Relaxed surfaces of MnNi (P4/nmm)

Miller indices refer to the conventional cell with roughly a = 2.9 Å, c = 5.9 Å. A slab's termination, or an adsorbate's site, needn't be the most stable one. Unless it was free, the lattice is the bulk crystal's, which may come from another functional.

A (001) slab (6 Mn and 6 Ni atoms), relaxed in r2SCAN:
12
Lattice="3.0009 0 0 0 3.0009 0 0 0 28.9459" pbc="T T F"
Mn 2.251 2.251 7.072
Ni 0.75 0.75 8.375
Ni 2.251 2.251 9.753
Mn 0.75 0.75 11.022
Mn 2.251 2.251 12.523
Ni 0.75 0.75 13.803
Ni 2.251 2.251 15.144
Mn 0.75 0.75 16.424
Mn 2.251 2.251 17.924
Ni 0.75 0.75 19.194
Ni 2.251 2.251 20.571
Mn 0.75 0.75 21.874

A (103) slab (14 Mn and 14 Ni atoms), relaxed in r2SCAN:
28
Lattice="3.0009 0 0 0 10.4914 0 0 0 24.5536" pbc="T T F"
Mn 0.75 10.136 7.096
Ni 2.251 1.49 7.628
Ni 0.75 3.437 7.934
Mn 2.251 5.404 8.033
Mn 0.75 7.638 8.562
Ni 2.251 9.573 8.978
Ni 0.75 1.032 9.47
Mn 2.251 2.986 9.785
Mn 0.75 5.083 10.196
Ni 2.251 7.046 10.469
Ni 0.75 9.012 10.897
Mn 2.251 0.438 11.285
Mn 0.75 2.504 11.82
Ni 2.251 4.45 12.119
Ni 0.75 6.423 12.441
Mn 2.251 8.37 12.739
Mn 0.75 10.436 13.275
Ni 2.251 1.862 13.663
Ni 0.75 3.827 14.09
Mn 2.251 5.79 14.363
Mn 0.75 7.888 14.775
Ni 2.251 9.842 15.089
Ni 0.75 1.3 15.582
Mn 2.251 3.235 15.997
Mn 0.75 5.469 16.526
Ni 2.251 7.436 16.625
Ni 0.75 9.383 16.931
Mn 2.251 0.736 17.463
